MgPrPtIn3 (Pmma)

MgPrPtIn3 was derived from MgLaPtIn3 (Pmma; itself a constructed crystal) by replacing La by Pr.

We optimised the atoms and lattice with plane-wave PBEsol in VASP, keeping the symmetry. We then ran r2SCAN (VASP) and MVS (VASP) on the result. For comparison we relaxed it with the machine-learned potential MACE-MPA-0.

Computing times, on virtual CPUs of a shared Intel Xeon server
Method | k-points | One run
PBEsol (VASP) | 4×8×5 | 4.1 min on 16 CPUs
r2SCAN (VASP) | 4×8×5 | 78 min on 8 CPUs
MVS (VASP) | 4×8×5 | 59 min on 8 CPUs
MACE-MPA-0 | n/a | under 1 s on 1 CPU
One run is the wall time to compute the 12-atom cell from scratch, at fixed geometry with those k-points, plus any analysis of its bands, orbitals and charges, which differs between methods.

PBEsol: Without U the 4f levels lie too near the Fermi level. r2SCAN: Without U the 4f levels lie too near the Fermi level. MVS: Without U the 4f levels lie too near the Fermi level. MVS is the meta-GGA “made very simple”, a forerunner of SCAN. The density of states is a broadened average over interpolated bands, and can be 20% or more from the value at the Fermi level itself. The spins were started parallel, and another order may lie lower.

Property | Method and value
Formation energy (eV/atom) | PBEsol gives −0.581, MACE-MPA-0 gives −0.580
Spin moment per atom (μB) | PBEsol gives 0.39, r2SCAN gives 0.41, MVS gives 0.40
Volume per atom (Å³) | PBEsol gives 22.17, MACE-MPA-0 gives 23.44
Bulk modulus (GPa) | MACE-MPA-0 gives 68
Density of states within 0.4 eV of E_F (states/eV per atom) | PBEsol gives 1.17, r2SCAN gives 0.59, MVS gives 0.45

It has no band gap in PBEsol, and the states at the Fermi level are mainly Pr f.

At 0 K, MACE-MPA-0 finds no imaginary vibration in a supercell of 24 atoms.

The crystal is orthorhombic (Pmma). Its primitive cell in extended XYZ format, in Å:
12
Lattice="-8.2807 0 0 0 -4.3145 0 0 0 7.4458" pbc="T T T"
Mg 0 0 0
Mg -4.14 0 0
In -2.07 -2.157 0.441
In -6.211 -2.157 7.005
In -0.452 -2.157 5.14
In -7.829 -2.157 2.306
In -3.688 -2.157 5.14
In -4.592 -2.157 2.306
Pr -2.07 0 2.899
Pr -6.211 0 4.547
Pt -2.07 0 5.894
Pt -6.211 0 1.552